Relaxed structures: Pnma Ca3AsN(110) on Cmc21 Ag2GeS3(010)

1 cell of Ca3AsN(110) on 1 of Ag2GeS3(010), with [001] along [001]; the film is strained by +0.8% and −4.0% in the plane and +1.2% along its normal. The learned potential PET-MAD placed the film on the substrate, for up to three pairs of terminations. DFT then relaxed up to 6 Å on each side of the interface, with the rest of the substrate held and the rest of the film rigid, and the same atoms of each slab alone.

The interface (28 Ag, 18 As, 54 Ca, 14 Ge, 18 N and 42 S atoms), relaxed in r2SCAN+rVV10:
174
Lattice="6.4303 0 0 0 11.7096 0 0 0 64" pbc="T T F"
S 1.327 0.003 7.736
S 0.581 4.074 8.004
S 0.574 7.641 8.006
Ge 3.257 0.003 8.602
Ag 2.877 3.694 8.711
Ag 2.874 8.009 8.707
S 4.384 1.795 8.978
S 4.378 9.916 8.975
Ge 0.153 5.856 9.148
Ag 0.551 1.867 9.3
Ag 0.548 9.848 9.301
S 4.197 5.855 9.355
Ag 3.241 1.854 11.246
Ag 3.248 9.854 11.248
S 1.04 5.859 11.299
Ge 3.373 5.855 11.473
S 0.777 1.86 11.781
S 0.781 9.85 11.78
S 3.93 4.009 12.491
S 3.93 7.701 12.491
Ge 0.181 0 12.73
Ag 6.422 4.053 12.813
Ag 6.422 7.657 12.813
S 4.275 0 12.863
S 1.06 0 14.838
Ag 3.207 4.053 14.888
Ag 3.207 7.657 14.888
Ge 3.397 0 14.971
S 0.715 4.009 15.21
S 0.715 7.701 15.21
S 3.93 1.846 15.988
S 3.93 9.864 15.988
Ge 0.181 5.855 16.228
Ag 6.422 1.802 16.311
Ag 6.422 9.908 16.311
S 4.275 5.855 16.36
S 1.06 5.855 18.336
Ag 3.207 1.802 18.385
Ag 3.207 9.908 18.385
Ge 3.397 5.855 18.469
S 0.715 1.846 18.708
S 0.715 9.864 18.708
S 3.93 4.009 19.486
S 3.93 7.701 19.486
Ge 0.181 0 19.725
Ag 6.422 4.053 19.808
Ag 6.422 7.657 19.808
S 4.275 0 19.858
S 1.06 0 21.833
Ag 3.207 4.053 21.883
Ag 3.207 7.657 21.883
Ge 3.397 0 21.966
S 0.715 4.009 22.206
S 0.715 7.701 22.206
S 3.93 1.846 22.983
S 3.93 9.864 22.983
Ge 0.181 5.855 23.223
Ag 6.422 1.802 23.306
Ag 6.422 9.908 23.306
S 4.275 5.855 23.355
S 1.06 5.855 25.331
Ag 3.207 1.802 25.38
Ag 3.207 9.908 25.38
Ge 3.397 5.855 25.464
S 0.72 1.984 25.709
S 0.73 9.828 25.653
Ge 0.26 0.05 26.591
S 3.931 4.06 26.579
S 3.929 7.686 26.595
S 4.348 11.708 26.623
Ag 0.048 7.671 26.903
Ag 6.363 4.154 27.244
Ag 2.493 7.514 28.541
Ge 3.408 0.101 28.671
S 1.071 11.618 28.685
Ag 3.822 4.902 28.966
S 1.185 4.254 29.394
Ag 6.362 9.268 29.354
S 4.167 1.971 29.543
S 3.983 9.93 29.664
Ag 0.313 2.047 30.139
S 1.172 7.517 30.529
Ge 0.402 5.38 31.203
S 4.585 5.664 31.218
Ca 4.716 0.132 31.629
Ca 2.795 3.357 31.775
As 1.23 0.651 32.08
Ca 2.307 9.603 32.065
N 1.059 4.748 32.751
N 4.097 10.472 33.25
Ca 5.543 5.673 34.014
Ca 0.592 2.588 34.22
Ca 6.123 11.002 34.349
Ca 2.868 0.193 34.547
As 4.031 2.926 34.539
Ca 2.319 5.668 34.619
As 1.041 8.405 34.607
Ca 4.045 8.698 34.674
N 4.188 6.56 35.683
N 0.896 0.784 35.77
Ca 6.009 7.489 36.932
Ca 5.497 1.433 37.051
Ca 4.349 4.601 37.074
Ca 2.262 2.052 37.234
As 4.192 10.445 37.154
Ca 1.145 10.514 37.197
As 0.983 4.753 37.26
Ca 2.76 7.563 37.437
N 4.145 2.695 38.531
N 0.931 8.55 38.532
Ca 5.532 9.534 39.631
As 0.894 0.663 39.809
Ca 5.976 3.392 39.83
Ca 3.942 0.759 39.944
Ca 0.729 6.572 39.882
Ca 2.76 3.94 40
As 4.109 6.667 40.019
Ca 2.315 9.513 40.201
N 0.93 4.637 41.3
N 4.145 10.491 41.301
Ca 5.975 11.481 42.396
As 4.187 2.6 42.578
Ca 5.53 5.332 42.6
Ca 4.351 8.514 42.649
Ca 1.136 2.699 42.711
Ca 2.315 5.886 42.765
As 0.973 8.614 42.786
Ca 2.76 11.447 42.973
N 0.931 0.725 44.068
N 4.145 6.579 44.068
Ca 5.532 1.709 45.167
As 0.894 4.548 45.346
Ca 5.976 7.276 45.366
Ca 0.729 10.457 45.419
Ca 3.942 4.643 45.481
Ca 2.76 7.824 45.536
As 4.109 10.552 45.555
Ca 2.315 1.687 45.737
N 4.145 2.666 46.837
N 0.93 8.521 46.836
Ca 5.975 3.656 47.932
As 4.187 6.485 48.114
Ca 5.53 9.216 48.136
Ca 4.351 0.688 48.185
Ca 1.136 6.583 48.248
As 0.973 0.789 48.323
Ca 2.315 9.77 48.302
Ca 2.76 3.622 48.51
N 0.931 4.609 49.605
N 4.145 10.463 49.604
Ca 5.532 5.593 50.703
As 0.894 8.432 50.882
Ca 5.976 11.161 50.902
Ca 2.766 0.048 51.02
Ca 0.738 2.666 50.968
As 4.117 2.708 51.012
Ca 3.929 8.562 51.132
Ca 2.282 5.665 51.254
N 0.977 0.704 52.303
N 4.093 6.533 52.461
Ca 6.064 7.468 53.438
Ca 4.248 4.424 53.546
Ca 5.523 1.253 53.564
As 0.847 4.625 53.61
As 4.308 10.274 53.709
Ca 1.309 10.451 53.719
Ca 2.229 2.022 53.851
Ca 2.775 7.476 54.319
N 0.95 8.517 54.919
N 4.243 2.552 55.058
Ca 6.099 3.308 56.054
As 0.754 0.634 56.219
Ca 3.812 0.742 56.285
Ca 6.199 9.586 56.275

The strained slab of Pnma Ca3AsN(110) alone (18 As, 54 Ca and 18 N atoms), relaxed in r2SCAN+rVV10:
90
Lattice="6.4303 0 0 0 11.7096 0 0 0 38.4" pbc="T T F"
Ca 4.449 0.726 6.99
As 1.089 0.828 7.014
Ca 2.131 3.559 7.02
Ca 2.148 9.871 7.216
N 4.016 10.612 8.203
N 0.925 4.652 8.345
Ca 5.503 5.689 8.948
Ca 6.045 11.138 9.415
Ca 0.541 2.701 9.532
As 3.983 2.882 9.538
As 1.007 8.542 9.636
Ca 2.756 0.196 9.725
Ca 4.031 8.739 9.724
Ca 2.212 5.679 9.879
N 4.194 6.62 10.779
N 0.867 0.771 10.943
Ca 6.003 7.512 12.02
Ca 5.473 1.39 12.23
Ca 4.378 4.605 12.155
As 4.177 10.439 12.224
Ca 1.118 10.514 12.317
Ca 2.23 2.054 12.425
As 0.996 4.762 12.48
Ca 2.761 7.578 12.56
N 4.146 2.71 13.654
N 0.931 8.565 13.655
Ca 5.533 9.55 14.754
As 0.894 0.679 14.933
Ca 5.977 3.407 14.953
Ca 0.729 6.588 15.005
Ca 3.942 0.774 15.068
Ca 2.76 3.955 15.123
As 4.109 6.683 15.142
Ca 2.316 9.528 15.325
N 0.931 4.652 16.423
N 4.146 10.507 16.424
Ca 5.975 11.496 17.519
As 4.187 2.616 17.701
Ca 5.531 5.347 17.723
Ca 1.136 2.715 17.834
Ca 4.351 8.529 17.772
Ca 2.316 5.901 17.889
As 0.974 8.63 17.91
Ca 2.761 11.462 18.096
N 0.931 0.74 19.192
N 4.146 6.594 19.191
Ca 5.533 1.724 20.29
As 0.894 4.563 20.469
Ca 5.977 7.292 20.489
Ca 0.729 10.472 20.542
Ca 3.942 4.659 20.604
Ca 2.76 7.84 20.659
As 4.109 10.567 20.679
Ca 2.316 1.703 20.861
N 4.146 2.681 21.96
N 0.931 8.537 21.959
Ca 5.975 3.671 23.055
As 4.187 6.5 23.237
Ca 4.351 0.704 23.308
Ca 5.531 9.232 23.259
As 0.974 0.804 23.446
Ca 1.136 6.599 23.371
Ca 2.316 9.785 23.425
Ca 2.761 3.637 23.633
N 0.931 4.624 24.728
N 4.146 10.479 24.727
Ca 5.533 5.609 25.827
As 0.894 8.447 26.005
Ca 5.977 11.176 26.026
Ca 2.766 0.064 26.144
Ca 0.739 2.682 26.091
As 4.118 2.724 26.135
Ca 3.93 8.578 26.256
Ca 2.283 5.681 26.377
N 0.977 0.719 27.426
N 4.093 6.549 27.584
Ca 6.064 7.483 28.561
Ca 5.523 1.268 28.688
Ca 4.249 4.439 28.669
As 0.848 4.641 28.733
As 4.308 10.289 28.833
Ca 1.31 10.466 28.842
Ca 2.23 2.037 28.975
Ca 2.776 7.492 29.442
N 0.951 8.532 30.042
N 4.243 2.567 30.181
Ca 6.1 3.324 31.178
As 0.755 0.649 31.342
Ca 3.813 0.757 31.409
Ca 6.199 9.602 31.398

The interface (28 Ag, 18 As, 54 Ca, 14 Ge, 18 N and 42 S atoms), relaxed in r2SCAN+rVV10:
174
Lattice="6.4303 0 0 0 11.7096 0 0 0 64" pbc="T T F"
S 1.327 0.003 7.54
S 0.581 4.074 7.808
S 0.574 7.641 7.81
Ge 3.257 0.003 8.406
Ag 2.877 3.694 8.515
Ag 2.874 8.009 8.511
S 4.384 1.795 8.782
S 4.378 9.916 8.779
Ge 0.153 5.856 8.952
Ag 0.551 1.867 9.104
Ag 0.548 9.848 9.105
S 4.197 5.855 9.159
Ag 3.241 1.854 11.05
S 1.04 5.859 11.103
Ag 3.248 9.854 11.052
Ge 3.373 5.855 11.278
S 0.777 1.86 11.585
S 0.781 9.85 11.585
S 3.93 4.009 12.295
S 3.93 7.701 12.295
Ge 0.181 0 12.534
Ag 6.422 4.053 12.618
Ag 6.422 7.657 12.618
S 4.275 0 12.667
S 1.06 0 14.643
Ag 3.207 4.053 14.692
Ag 3.207 7.657 14.692
Ge 3.397 0 14.775
S 0.715 4.009 15.015
S 0.715 7.701 15.015
S 3.93 1.846 15.793
S 3.93 9.864 15.793
Ge 0.181 5.855 16.032
Ag 6.422 1.802 16.115
Ag 6.422 9.908 16.115
S 4.275 5.855 16.165
S 1.06 5.855 18.14
Ag 3.207 1.802 18.19
Ag 3.207 9.908 18.19
Ge 3.397 5.855 18.273
S 0.715 1.846 18.512
S 0.715 9.864 18.512
S 3.93 4.009 19.29
S 3.93 7.701 19.29
Ge 0.181 0 19.529
Ag 6.422 4.053 19.613
Ag 6.422 7.657 19.613
S 4.275 0 19.662
S 1.06 0 21.638
Ag 3.207 4.053 21.687
Ag 3.207 7.657 21.687
Ge 3.397 0 21.77
S 0.715 4.009 22.01
S 0.715 7.701 22.01
S 3.93 1.846 22.788
S 3.93 9.864 22.788
Ge 0.181 5.855 23.027
Ag 6.422 1.802 23.11
Ag 6.422 9.908 23.11
S 4.275 5.855 23.16
S 1.06 5.855 25.135
Ag 3.207 1.802 25.185
Ag 3.207 9.908 25.185
Ge 3.397 5.855 25.268
S 0.736 9.679 25.431
S 0.734 1.864 25.534
S 4.166 7.704 26.165
S 4.419 0.02 26.388
Ge 0.344 11.599 26.377
S 3.751 4.121 26.582
Ag 6.185 3.707 27.151
Ag 0.047 7.94 27.308
Ag 2.778 7.876 28.153
Ag 2.143 5.139 28.347
S 1.246 11.214 28.405
Ge 3.513 11.442 28.402
S 4.439 9.607 29.183
S 0.699 3.407 29.498
S 0.955 7.239 29.576
S 4.09 1.434 29.652
Ag 0.148 1.006 30.23
Ca 5.211 7.551 31.368
Ag 2.037 8.584 31.409
Ca 2.48 2.688 31.516
Ge 0.099 4.616 31.45
Ca 4.013 11.015 31.54
As 0.665 10.861 31.898
S 3.435 5.249 32.03
N 0.451 3.359 32.724
N 3.774 9.028 32.763
Ca 0.236 1.251 33.877
Ca 5.01 4.222 34.011
Ca 3.334 7.13 34.115
Ca 5.47 9.697 34.163
As 3.536 1.402 34.282
As 0.354 7.112 34.339
Ca 2.225 10.242 34.261
Ca 1.796 4.379 34.376
N 0.387 11.094 35.531
N 3.586 5.22 35.614
Ca 5.37 6.227 36.701
Ca 4.978 0.158 36.768
Ca 1.764 0.65 36.939
Ca 3.737 3.275 36.907
As 3.622 9.105 36.879
As 0.4 3.372 37.05
Ca 0.556 9.167 36.975
Ca 2.18 6.218 37.209
N 3.565 1.35 38.303
N 0.351 7.205 38.304
Ca 4.952 8.19 39.402
Ca 5.396 2.047 39.602
As 0.314 11.028 39.581
Ca 0.148 5.228 39.654
Ca 3.362 11.124 39.716
Ca 2.18 2.595 39.772
As 3.529 5.322 39.791
Ca 1.735 8.168 39.973
N 0.35 3.292 41.071
N 3.565 9.147 41.072
Ca 5.394 10.136 42.168
As 3.606 1.256 42.35
Ca 4.95 3.987 42.371
Ca 3.77 7.169 42.421
Ca 0.556 1.355 42.483
Ca 1.735 4.541 42.537
As 0.393 7.27 42.558
Ca 2.18 10.102 42.745
N 3.565 5.234 43.839
N 0.351 11.09 43.84
Ca 4.952 0.364 44.939
As 0.314 3.203 45.118
Ca 5.396 5.932 45.138
Ca 0.148 9.112 45.19
Ca 3.362 3.299 45.253
Ca 2.18 6.48 45.308
As 3.529 9.207 45.327
Ca 1.735 0.343 45.509
N 3.565 1.321 46.609
N 0.35 7.177 46.608
Ca 5.394 2.311 47.704
As 3.606 5.14 47.886
Ca 4.95 7.872 47.908
Ca 0.556 5.239 48.019
Ca 3.77 11.053 47.957
Ca 1.735 8.425 48.074
As 0.393 11.154 48.094
Ca 2.18 2.277 48.281
N 0.351 3.264 49.376
N 3.565 9.119 49.376
Ca 4.952 4.249 50.475
Ca 0.128 1.309 50.699
As 0.314 7.088 50.654
Ca 5.396 9.816 50.674
Ca 2.143 10.344 50.72
As 3.531 1.423 50.782
Ca 3.432 7.236 50.933
Ca 1.779 4.27 51.084
N 0.331 11.05 52.018
N 3.611 5.256 52.365
Ca 1.975 0.363 53.231
As 0.311 3.03 53.329
Ca 5.792 5.867 53.289
As 3.629 9.297 53.297
Ca 5.191 0.273 53.515
Ca 0.43 9.107 53.466
Ca 3.692 3.144 53.558
Ca 2.588 6.61 54.098
N 0.533 7.134 54.734
N 3.26 1.242 54.931
Ca 1.345 1.933 55.87
As 0.293 10.919 56.012
Ca 3.47 10.985 55.963
Ca 6.372 8.116 56.487

The strained slab of Pnma Ca3AsN(110) alone (18 As, 54 Ca and 18 N atoms), relaxed in r2SCAN+rVV10:
90
Lattice="6.4303 0 0 0 11.7096 0 0 0 38.4" pbc="T T F"
Ca 0.8 2.324 6.55
As 0.405 11.24 6.96
Ca 3.679 11.192 7.058
Ca 5.793 8.52 7.172
N 3.872 9.212 8.102
N 0.199 3.321 8.296
Ca 4.572 3.84 8.976
Ca 3.461 7.314 9.514
Ca 1.913 10.145 9.469
Ca 0.312 1.342 9.573
As 3.523 1.153 9.717
As 0.383 7.417 9.693
Ca 1.348 4.58 9.783
Ca 5.12 10.116 9.81
N 3.516 5.199 10.668
N 0.383 11.108 10.964
Ca 5.362 6.165 11.977
Ca 3.671 3.218 12.132
As 3.592 9.085 12.243
Ca 5.084 0.178 12.339
Ca 1.856 0.51 12.338
Ca 0.551 9.134 12.32
As 0.393 3.34 12.42
Ca 2.185 6.215 12.56
N 3.569 1.347 13.654
N 0.355 7.202 13.655
Ca 4.956 8.187 14.753
As 0.318 11.026 14.932
Ca 5.4 2.044 14.953
Ca 0.153 5.225 15.005
Ca 2.184 2.592 15.123
As 3.533 5.32 15.142
Ca 3.366 11.121 15.067
Ca 1.739 8.165 15.324
N 0.354 3.29 16.422
N 3.569 9.144 16.423
Ca 5.399 10.133 17.519
As 3.611 1.253 17.701
Ca 4.955 3.984 17.722
Ca 0.56 1.352 17.834
Ca 3.775 7.166 17.772
Ca 1.739 4.538 17.888
As 0.397 7.267 17.909
Ca 2.185 10.1 18.096
N 3.569 5.231 19.19
N 0.355 11.087 19.191
Ca 4.956 0.362 20.29
As 0.318 3.2 20.469
Ca 5.4 5.929 20.489
Ca 0.153 9.109 20.541
Ca 3.366 3.296 20.604
Ca 2.184 6.477 20.659
As 3.533 9.204 20.678
Ca 1.739 0.34 20.86
N 3.569 1.319 21.96
N 0.354 7.174 21.959
Ca 5.399 2.308 23.055
As 3.611 5.137 23.237
Ca 4.955 7.869 23.259
Ca 3.775 11.05 23.308
Ca 0.56 5.236 23.37
Ca 1.739 8.422 23.424
As 0.397 11.151 23.445
Ca 2.185 2.274 23.632
N 0.355 3.261 24.727
N 3.569 9.116 24.727
Ca 4.956 4.246 25.826
As 0.318 7.085 26.005
Ca 5.4 9.813 26.025
Ca 0.133 1.306 26.051
As 3.535 1.42 26.133
Ca 2.148 10.341 26.071
Ca 3.437 7.233 26.284
Ca 1.784 4.267 26.435
N 0.335 11.047 27.369
N 3.615 5.253 27.716
Ca 1.98 0.36 28.582
Ca 5.796 5.865 28.64
As 3.633 9.294 28.648
As 0.315 3.027 28.68
Ca 0.434 9.104 28.817
Ca 5.195 0.27 28.866
Ca 3.696 3.142 28.91
Ca 2.593 6.607 29.449
N 0.537 7.131 30.085
N 3.264 1.239 30.282
Ca 1.349 1.931 31.221
Ca 3.475 10.982 31.314
As 0.297 10.916 31.363
Ca 6.376 8.113 31.838
